Relaxed surfaces of HfNiGe (Pnma)

Miller indices refer to the conventional cell with roughly a = 6.5 Å, b = 3.8 Å, c = 7.3 Å. A slab's termination, or an adsorbate's site, needn't be the most stable one. Unless it was free, the lattice is the bulk crystal's, which may come from another functional.

A (101) slab (8 Ge, 8 Hf and 8 Ni atoms), relaxed in RPBE:
24
Lattice="3.905 0 0 0 9.8995 0 0 0 23.368" pbc="T T F"
Ge 2.929 2.295 7.544
Hf 0.976 4.264 7.908
Hf 2.929 9.37 7.993
Ge 2.929 6.181 8.386
Ni 0.976 7.499 8.417
Ni 0.976 1.51 8.717
Ni 2.929 3.9 9.657
Ge 0.976 9.297 9.954
Ni 2.929 7.946 10.338
Hf 2.929 1.172 10.72
Hf 0.976 5.953 10.687
Ge 0.976 3.171 10.849
Ge 2.929 6.728 12.519
Hf 0.976 8.727 12.648
Hf 2.929 3.947 12.681
Ni 0.976 1.954 13.03
Ge 2.929 0.602 13.414
Ni 0.976 5.999 13.711
Ni 2.929 8.389 14.652
Ni 2.929 2.4 14.951
Ge 0.976 3.719 14.982
Hf 0.976 0.53 15.375
Hf 2.929 5.635 15.46
Ge 0.976 7.605 15.824

A (101) slab with C added as an adsorbate (1 C, 16 Ge, 16 Hf and 16 Ni atoms), relaxed in RPBE with the first 26 atoms held:
49
Lattice="7.8101 0 0 0 9.8995 0 0 0 23.368" pbc="T T F"
Ge 2.929 2.295 6.294
Ge 6.834 2.295 6.294
Hf 0.976 4.264 6.658
Hf 4.881 4.264 6.658
Hf 2.929 9.37 6.743
Hf 6.834 9.37 6.743
Ge 2.929 6.181 7.136
Ge 6.834 6.181 7.136
Ni 0.976 7.499 7.167
Ni 4.881 7.499 7.167
Ni 0.976 1.51 7.467
Ni 4.881 1.51 7.467
Ni 2.929 3.9 8.407
Ni 6.834 3.9 8.407
Ge 0.976 9.297 8.704
Ge 4.881 9.297 8.704
Ni 2.929 7.946 9.088
Ni 6.834 7.946 9.088
Hf 0.976 5.953 9.437
Hf 4.881 5.953 9.437
Hf 2.929 1.172 9.47
Hf 6.834 1.172 9.47
Ge 0.976 3.171 9.599
Ge 4.881 3.171 9.599
Ge 2.929 6.728 11.269
Ge 6.834 6.728 11.269
Hf 2.929 3.942 11.424
Hf 6.834 3.97 11.38
Hf 1.044 8.733 11.474
Hf 4.813 8.733 11.474
Ni 0.972 1.965 11.813
Ni 4.886 1.965 11.813
Ge 6.834 0.622 12.129
Ge 2.929 0.681 12.23
Ni 0.976 5.938 12.356
Ni 4.882 5.938 12.356
Ni 6.834 8.476 13.426
Ni 6.834 2.546 13.639
Ge 0.97 3.809 13.724
Ge 4.887 3.809 13.724
Ni 2.929 2.565 13.795
Ni 2.929 8.857 14.049
Hf 2.929 5.745 14.136
Hf 6.834 5.694 14.146
Hf 0.831 0.647 14.252
Hf 5.027 0.647 14.252
Ge 0.985 7.616 14.379
Ge 4.872 7.616 14.379
C 2.929 0.823 14.683

A (101) slab with C added as an adsorbate (1 C, 16 Ge, 16 Hf and 16 Ni atoms), relaxed in RPBE with the first 26 atoms held:
49
Lattice="7.8101 0 0 0 9.8995 0 0 0 23.368" pbc="T T F"
Ge 2.929 2.295 6.294
Ge 6.834 2.295 6.294
Hf 0.976 4.264 6.658
Hf 4.881 4.264 6.658
Hf 2.929 9.37 6.743
Hf 6.834 9.37 6.743
Ge 2.929 6.181 7.136
Ge 6.834 6.181 7.136
Ni 0.976 7.499 7.167
Ni 4.881 7.499 7.167
Ni 0.976 1.51 7.467
Ni 4.881 1.51 7.467
Ni 2.929 3.9 8.407
Ni 6.834 3.9 8.407
Ge 0.976 9.297 8.704
Ge 4.881 9.297 8.704
Ni 2.929 7.946 9.088
Ni 6.834 7.946 9.088
Hf 0.976 5.953 9.437
Hf 4.881 5.953 9.437
Hf 2.929 1.172 9.47
Hf 6.834 1.172 9.47
Ge 0.976 3.171 9.599
Ge 4.881 3.171 9.599
Ge 2.929 6.728 11.269
Ge 6.834 6.728 11.269
Hf 2.929 3.936 11.433
Hf 6.834 3.963 11.393
Hf 0.996 8.76 11.385
Hf 4.862 8.76 11.385
Ni 0.935 1.916 11.776
Ni 4.923 1.916 11.776
Ge 2.929 0.652 12.172
Ge 6.834 0.531 12.314
Ni 0.974 6.085 12.513
Ni 4.883 6.085 12.513
Ni 2.929 8.21 13.318
Ni 6.834 8.183 13.33
Ni 6.834 2.439 13.632
Ge 0.938 3.744 13.626
Ge 4.919 3.744 13.626
Ni 2.929 2.597 13.886
Hf 2.929 5.592 14.236
Hf 1.132 0.434 14.294
Hf 4.725 0.434 14.294
Hf 6.834 5.597 14.27
Ge 0.973 7.557 14.665
Ge 4.885 7.557 14.665
C 2.929 1.14 15.085

A (101) slab (16 Ge, 16 Hf and 16 Ni atoms), relaxed in RPBE with the first 26 atoms held:
48
Lattice="7.8101 0 0 0 9.8995 0 0 0 23.368" pbc="T T F"
Ge 2.929 2.295 6.294
Ge 6.834 2.295 6.294
Hf 0.976 4.264 6.658
Hf 4.881 4.264 6.658
Hf 2.929 9.37 6.743
Hf 6.834 9.37 6.743
Ge 2.929 6.181 7.136
Ge 6.834 6.181 7.136
Ni 0.976 7.499 7.167
Ni 4.881 7.499 7.167
Ni 0.976 1.51 7.467
Ni 4.881 1.51 7.467
Ni 2.929 3.9 8.407
Ni 6.834 3.9 8.407
Ge 0.976 9.297 8.704
Ge 4.881 9.297 8.704
Ni 2.929 7.946 9.088
Ni 6.834 7.946 9.088
Hf 0.976 5.953 9.437
Hf 4.881 5.953 9.437
Hf 2.929 1.172 9.47
Hf 6.834 1.172 9.47
Ge 0.976 3.171 9.599
Ge 4.881 3.171 9.599
Ge 2.929 6.728 11.269
Ge 6.834 6.728 11.269
Hf 2.929 3.945 11.423
Hf 6.834 3.947 11.422
Hf 0.971 8.723 11.411
Hf 4.886 8.723 11.411
Ni 0.978 1.954 11.783
Ni 4.88 1.954 11.783
Ge 2.929 0.616 12.152
Ge 6.834 0.622 12.155
Ni 0.977 5.97 12.432
Ni 4.88 5.97 12.432
Ni 2.929 8.434 13.422
Ni 6.834 8.461 13.451
Ni 2.929 2.414 13.7
Ni 6.834 2.419 13.697
Ge 0.977 3.723 13.735
Ge 4.881 3.723 13.735
Hf 0.98 0.535 14.116
Hf 4.878 0.535 14.116
Hf 2.929 5.639 14.19
Hf 6.834 5.646 14.184
Ge 0.977 7.591 14.525
Ge 4.88 7.591 14.525
